Relaxed structures from a DFT study of the intrinsic stacking fault on (111) in a random fcc Cu0.75Au0.25 alloy

They can include metastable forms and reference structures, such as a clean host or a free molecule. Learned potentials proposed many of the starting structures, and made any amorphous part.

The alloy (18 Au and 54 Cu atoms), relaxed in r2SCAN:
72
Lattice="7.9421 -4.5854 0 0 9.1708 0 -1.3237 0.7642 12.9959" pbc="T T T"
Cu 2.573 1.54 1.018
Cu 5.309 1.547 1.024
Cu 3.942 3.77 1.023
Cu 5.33 -2.999 1.139
Cu 1.296 -0.711 1.108
Au 3.914 -0.737 1.115
Cu 0.037 1.568 1.083
Au 6.641 3.891 1.106
Au 2.613 6.02 1.075
Cu 0.003 6.104 1.115
Cu 6.702 -0.837 1.164
Cu 1.359 3.71 1.168
Au 3.879 2.302 3.144
Cu 6.673 -2.417 3.238
Cu 1.263 2.234 3.229
Cu 0.146 4.485 3.241
Au 5.387 -0.169 3.318
Cu 0.046 0.04 3.311
Cu 2.536 -0.035 3.286
Au 6.8 2.255 3.277
Cu 2.65 4.597 3.284
Cu 5.268 4.675 3.251
Cu 3.965 6.801 3.334
Cu 1.428 6.888 3.282
Cu -0.024 2.917 5.29
Cu 2.559 3.07 5.321
Cu 1.417 5.387 5.31
Cu 6.638 -3.785 5.4
Cu 1.245 0.766 5.411
Au 5.349 3.142 5.427
Cu 3.971 5.382 5.38
Cu 2.631 7.612 5.36
Cu 5.292 -1.666 5.505
Au 3.846 0.702 5.529
Cu 0.129 7.696 5.465
Au 6.777 0.651 5.595
Au 1.212 3.756 7.419
Cu 1.345 -0.678 7.526
Cu -0.058 1.504 7.495
Cu 6.704 3.891 7.536
Cu 5.341 -3.06 7.599
Cu 6.503 -0.89 7.647
Au 2.645 6.229 7.579
Cu 0.027 6.255 7.62
Cu 3.998 -0.759 7.654
Cu 5.258 1.435 7.655
Cu 2.576 1.486 7.662
Au 4.015 3.788 7.679
Cu 3.993 -2.212 9.74
Cu 5.248 -0.053 9.716
Cu 2.674 -0.019 9.677
Au 0.057 0.11 9.73
Au 6.516 2.356 9.719
Au 0.005 4.53 9.742
Cu 6.537 -2.284 9.771
Cu 1.386 2.311 9.779
Cu 3.883 2.299 9.769
Cu 2.638 4.585 9.765
Cu 5.301 4.692 9.766
Cu 1.356 6.918 9.791
Au 3.921 0.789 11.837
Cu 2.564 7.686 11.829
Cu 6.651 -3.755 11.917
Cu 5.327 -1.528 11.934
Cu 1.262 0.82 11.932
Cu 0.007 2.999 11.947
Cu 2.574 3.082 11.911
Cu 5.283 3.125 11.93
Cu 1.334 5.337 11.885
Au 3.924 5.431 11.853
Cu -0.013 7.738 11.943
Au 6.677 0.762 12.062

The alloy (18 Au and 54 Cu atoms), relaxed in r2SCAN:
72
Lattice="7.9421 -4.5854 0 0 9.1708 0 0 -1.5285 12.9852" pbc="T T T"
Au 5.322 -1.545 0.991
Cu 6.687 -3.861 1.051
Cu 2.654 -1.484 1.091
Cu 1.343 0.774 1.103
Cu 6.55 0.831 1.089
Cu 3.842 0.85 1.064
Cu 0.081 2.936 1.076
Cu 2.595 3.011 1.098
Cu 5.251 2.991 1.117
Cu 1.389 5.385 1.087
Au 0.018 7.638 1.08
Au 3.932 5.267 1.178
Cu 2.555 -0.027 3.229
Au 5.152 0.094 3.213
Cu 1.423 2.212 3.228
Cu 3.925 2.37 3.227
Au 0.119 4.602 3.151
Au 6.651 -2.47 3.263
Cu 3.86 -2.317 3.309
Cu 0.042 -0.086 3.299
Cu 6.597 2.383 3.259
Cu 5.28 4.494 3.326
Cu 2.69 4.562 3.33
Cu 1.364 6.913 3.309
Cu 1.303 0.648 5.323
Cu 2.727 3.076 5.328
Cu 2.566 -1.516 5.414
Cu 3.87 0.797 5.352
Au 6.705 0.849 5.432
Cu 5.289 3.084 5.375
Cu 3.951 5.314 5.361
Cu 1.441 5.4 5.444
Cu 0.028 7.687 5.416
Cu 6.61 -3.946 5.484
Au 5.169 -1.589 5.533
Au 0.141 2.959 5.548
Cu 1.276 -0.788 7.509
Au 2.548 1.459 7.459
Cu 0.098 6.187 7.543
Cu 2.671 6.194 7.51
Cu 7.842 -3.161 7.633
Cu 5.334 -3.059 7.65
Cu 6.674 3.829 7.579
Cu 1.344 3.943 7.602
Au 3.972 3.933 7.576
Cu 6.589 -0.858 7.651
Cu 3.908 -0.812 7.673
Au 5.347 1.499 7.668
Cu 7.895 -4.587 9.736
Cu 4.012 -2.333 9.665
Cu 6.575 -2.344 9.718
Au 7.856 0.058 9.715
Cu 6.652 2.397 9.741
Cu 5.335 4.642 9.731
Au 1.41 6.976 9.738
Cu 2.729 0.007 9.813
Cu 5.219 0.023 9.756
Au 1.344 2.232 9.772
Cu 3.976 2.299 9.779
Cu 2.697 4.611 9.785
Cu 6.696 -3.852 11.837
Au 5.176 -1.445 11.816
Cu 3.91 5.366 11.822
Cu 3.883 0.827 11.937
Cu 6.59 0.81 11.916
Cu 2.663 3.08 11.917
Au 5.329 3.071 11.854
Cu 1.403 5.383 11.92
Cu 0.05 7.693 11.903
Cu 2.589 -1.501 11.981
Cu 1.354 0.69 11.965
Au 0.025 3.052 12.051

The alloy (18 Au and 54 Cu atoms), relaxed in r2SCAN:
72
Lattice="7.9421 -4.5854 0 0 9.1708 0 1.3237 0.7642 12.9901" pbc="T T T"
Cu 5.238 3.011 1.032
Au 7.929 3.135 0.971
Cu 8.027 -1.613 1.116
Au 5.279 -1.521 1.06
Cu 1.34 0.802 1.091
Cu 3.847 0.791 1.064
Cu 6.549 0.807 1.064
Cu 2.614 2.986 1.095
Cu 1.363 5.294 1.094
Cu 6.675 5.403 1.116
Cu 2.626 7.68 1.079
Au 3.908 5.274 1.162
Cu 2.574 1.499 3.225
Au 8.046 1.5 3.164
Au 5.169 1.566 3.204
Cu 1.41 3.715 3.219
Cu 6.558 3.898 3.197
Cu 1.42 8.456 3.197
Cu 8.006 -3.169 3.253
Au 6.696 -0.939 3.321
Cu 3.908 -0.786 3.273
Cu 3.912 3.84 3.321
Cu 5.29 6.042 3.304
Cu 2.723 6.164 3.3
Cu 2.649 2.932 5.322
Cu 5.267 3.126 5.35
Au 7.996 3.185 5.347
Cu 5.204 -1.558 5.396
Cu 3.873 0.743 5.437
Cu 1.359 0.821 5.393
Cu 4.049 5.374 5.352
Cu 6.623 5.427 5.355
Cu 2.713 7.681 5.406
Cu 7.989 -1.63 5.505
Au 1.454 5.245 5.493
Au 6.497 0.72 5.592
Cu 3.976 -0.707 7.52
Cu 2.591 1.502 7.51
Au 3.892 3.737 7.465
Cu 1.416 8.469 7.513
Cu 8.005 -3.042 7.586
Cu 7.94 1.437 7.637
Cu 1.243 3.736 7.633
Cu 2.667 6.216 7.577
Au 5.306 6.214 7.597
Cu 6.668 -0.776 7.675
Cu 5.218 1.468 7.698
Au 6.694 3.781 7.659
Cu 5.325 -0.052 9.678
Cu 7.902 -0.047 9.72
Au 2.725 0.099 9.733
Cu 1.27 2.307 9.747
Cu 6.542 2.296 9.749
Cu 7.972 4.692 9.737
Au 1.244 6.936 9.692
Cu 6.661 -2.234 9.757
Cu 4.045 2.295 9.823
Au 2.679 4.529 9.768
Cu 5.317 4.578 9.788
Cu 4.026 6.899 9.798
Au 6.494 0.824 11.823
Cu 5.227 -1.515 11.854
Cu 8.001 -1.537 11.876
Cu 1.362 0.863 11.879
Cu 5.202 3.102 11.933
Cu 7.893 3.09 11.872
Cu 3.986 5.353 11.922
Au 6.66 5.372 11.87
Cu 2.726 7.659 11.91
Cu 3.899 0.79 11.984
Cu 2.675 3.003 11.975
Au 1.343 5.347 12.039

The alloy (18 Au and 54 Cu atoms), relaxed in r2SCAN:
72
Lattice="7.9421 -4.5854 0 0 9.1708 0 -1.3237 0.7642 12.9844" pbc="T T T"
Au 5.247 -1.508 1.021
Cu 6.551 0.824 1.044
Cu 5.234 3.041 1.029
Au -0.031 7.724 0.981
Cu 6.659 -3.751 1.127
Cu 2.592 -1.492 1.105
Cu 1.328 0.8 1.112
Cu 3.83 0.796 1.055
Cu 0.092 2.972 1.104
Cu 2.613 2.992 1.11
Cu 1.325 5.31 1.13
Au 3.883 5.29 1.179
Au 6.685 -0.894 3.221
Cu 3.846 -0.799 3.234
Cu 0.041 1.448 3.247
Cu 2.559 1.51 3.233
Au 5.165 1.578 3.15
Cu 1.437 3.753 3.229
Cu 6.588 3.932 3.229
Au 0.099 6.172 3.229
Cu 1.347 -0.694 3.26
Cu 3.938 3.842 3.326
Cu 2.689 6.138 3.327
Cu 5.283 6.079 3.306
Cu 1.334 2.191 5.346
Cu 2.723 4.584 5.346
Cu 5.298 4.688 5.347
Cu 0.033 0.05 5.377
Cu 2.563 -0.008 5.371
Cu 3.834 2.284 5.366
Cu 3.954 6.812 5.369
Cu 1.388 6.963 5.41
Cu 6.638 -2.395 5.453
Au 5.163 -0.09 5.474
Au 6.565 2.429 5.509
Au 0.098 4.544 5.479
Cu 1.336 -0.727 7.51
Cu 2.701 1.366 7.533
Cu -0.002 1.485 7.51
Au 4.174 3.756 7.534
Cu 5.373 -3.008 7.569
Cu 3.985 -0.79 7.645
Cu 6.598 -0.84 7.631
Cu 5.267 1.387 7.617
Au 1.421 3.608 7.631
Cu 6.745 3.947 7.566
Cu 0.009 6.16 7.608
Au 2.663 6.177 7.594
Cu 2.679 -0.055 9.636
Cu 6.574 -2.291 9.745
Cu 4.013 -2.24 9.748
Cu 5.259 -0.064 9.692
Cu 3.895 2.303 9.673
Au 6.527 2.338 9.683
Cu 5.309 4.692 9.724
Au 0.082 0.084 9.759
Au 0.045 4.516 9.79
Cu 2.707 4.569 9.799
Cu 1.376 6.886 9.796
Cu 1.429 2.251 9.879
Au 3.835 0.845 11.774
Cu 5.233 3.107 11.849
Cu 2.567 7.669 11.838
Cu 6.647 -3.719 11.888
Cu 5.354 -1.526 11.859
Cu 2.562 3.118 11.943
Cu 1.333 5.361 11.94
Au 4.007 5.395 11.878
Cu 0.065 7.654 11.918
Cu 1.244 0.782 12.007
Au 6.631 0.766 12.033
Cu 0.032 2.997 11.988

The alloy (18 Au and 54 Cu atoms), relaxed in r2SCAN:
72
Lattice="7.9421 -4.5854 0 0 9.1708 0 0 -1.5285 12.9829" pbc="T T T"
Cu 3.847 0.791 1.046
Cu 5.247 3.015 1.003
Au 7.934 3.123 1.005
Cu 6.668 -3.771 1.115
Cu 2.614 -1.491 1.107
Au 5.272 -1.516 1.054
Cu 1.343 0.789 1.108
Cu 6.597 0.799 1.07
Cu 0.097 2.958 1.126
Cu 2.623 2.984 1.083
Cu 1.353 5.301 1.118
Au 3.903 5.281 1.15
Au 5.185 1.569 3.141
Cu 3.86 -0.779 3.244
Cu 0.042 1.428 3.238
Cu 2.571 1.503 3.216
Cu 1.453 3.739 3.219
Cu 6.599 3.919 3.211
Au 0.163 6.124 3.239
Cu 5.293 -3.113 3.311
Au 6.699 -0.909 3.28
Cu 1.36 -0.703 3.279
Cu 3.948 3.836 3.288
Cu 2.728 6.152 3.301
Cu 3.951 -2.295 5.337
Cu 1.299 2.173 5.296
Cu 3.868 2.327 5.326
Cu 2.734 4.638 5.306
Cu 5.285 4.634 5.342
Cu 2.567 0.021 5.385
Cu 0.024 0.055 5.392
Au 6.668 2.41 5.414
Cu 6.596 -2.415 5.477
Au 5.165 -0.038 5.504
Au 0.151 4.493 5.544
Cu 1.44 6.959 5.452
Au 2.519 3.061 7.44
Cu 2.665 -1.41 7.516
Cu 1.285 0.693 7.502
Au 3.98 5.488 7.544
Cu 6.668 -3.837 7.573
Cu 7.836 -1.671 7.57
Cu 3.895 0.748 7.642
Cu 6.609 0.748 7.607
Cu 1.335 5.492 7.578
Cu 0.073 7.701 7.568
Cu 5.322 -1.474 7.653
Au 5.319 3.037 7.677
Cu 7.842 -4.62 9.735
Cu 6.564 -2.365 9.679
Cu 4 -2.271 9.711
Au 7.902 -0.029 9.685
Cu 5.25 0.067 9.679
Cu 2.757 -0.037 9.773
Au 1.352 2.116 9.757
Cu 3.972 2.255 9.777
Cu 6.647 2.298 9.755
Cu 2.713 4.563 9.794
Cu 5.288 4.659 9.778
Au 1.387 6.956 9.764
Au 5.204 -1.441 11.807
Cu 6.673 -3.836 11.867
Cu 3.881 0.802 11.903
Cu 6.609 0.792 11.866
Cu 2.663 3.048 11.907
Au 5.336 3.07 11.857
Cu 1.405 5.348 11.925
Cu 3.904 5.375 11.85
Cu 0.036 7.724 11.905
Cu 2.592 -1.516 11.989
Cu 1.357 0.674 11.98
Au 0.045 3.019 12.039

The alloy (18 Au and 54 Cu atoms), relaxed in r2SCAN:
72
Lattice="7.9421 -4.5854 0 0 9.1708 0 1.3237 0.7642 12.9912" pbc="T T T"
Cu 3.826 0.78 1.049
Cu 5.255 2.993 1.003
Au 7.939 3.13 0.989
Cu 8.042 -1.599 1.108
Au 5.262 -1.538 1.109
Cu 1.335 0.803 1.073
Cu 6.619 0.781 1.07
Cu 2.629 2.981 1.077
Cu 1.366 5.308 1.104
Cu 6.672 5.396 1.119
Cu 2.614 7.682 1.091
Au 3.912 5.257 1.154
Au 5.183 1.541 3.137
Cu 7.983 -3.164 3.217
Cu 2.567 1.495 3.2
Au 8.103 1.532 3.224
Cu 1.459 3.741 3.207
Cu 6.596 3.903 3.203
Au 6.712 -0.919 3.3
Cu 3.849 -0.795 3.263
Cu 3.957 3.818 3.296
Cu 5.299 6.04 3.337
Cu 2.731 6.136 3.293
Cu 1.356 8.463 3.253
Cu 1.292 2.172 5.264
Cu 3.87 2.297 5.318
Cu 2.731 4.618 5.307
Cu 2.553 0.008 5.378
Au 6.66 2.38 5.407
Cu 5.29 4.612 5.362
Cu 7.951 4.631 5.356
Cu 3.945 6.841 5.353
Cu 1.443 6.945 5.424
Cu 6.604 -2.419 5.492
Au 5.151 -0.072 5.521
Au 8.091 -0.093 5.559
Au 2.528 2.987 7.415
Cu 1.259 0.745 7.454
Cu 8.036 3.15 7.485
Cu 2.673 7.722 7.502
Cu 7.82 -1.631 7.614
Cu 6.553 0.645 7.625
Cu 6.658 5.341 7.566
Au 3.982 5.447 7.566
Cu 1.375 5.488 7.566
Cu 5.303 -1.526 7.675
Cu 3.886 0.704 7.671
Au 5.321 2.999 7.669
Au 7.861 1.599 9.599
Cu 7.885 -3.042 9.662
Cu 6.559 -0.821 9.744
Au 1.325 3.768 9.744
Cu 6.58 3.895 9.738
Cu 5.299 6.159 9.745
Au 1.407 8.528 9.71
Cu 4.037 -0.751 9.767
Cu 5.184 1.504 9.774
Cu 2.726 1.575 9.778
Cu 4.004 3.854 9.825
Cu 2.741 6.178 9.766
Cu 5.226 -1.53 11.87
Cu 7.994 -1.535 11.946
Cu 3.888 0.772 11.921
Au 6.506 0.808 11.889
Cu 1.388 0.882 11.886
Cu 5.22 3.088 11.899
Cu 7.947 3.083 11.87
Cu 4.006 5.349 11.871
Au 6.677 5.365 11.864
Cu 2.737 7.687 11.894
Cu 2.716 3.029 11.961
Au 1.419 5.386 11.998
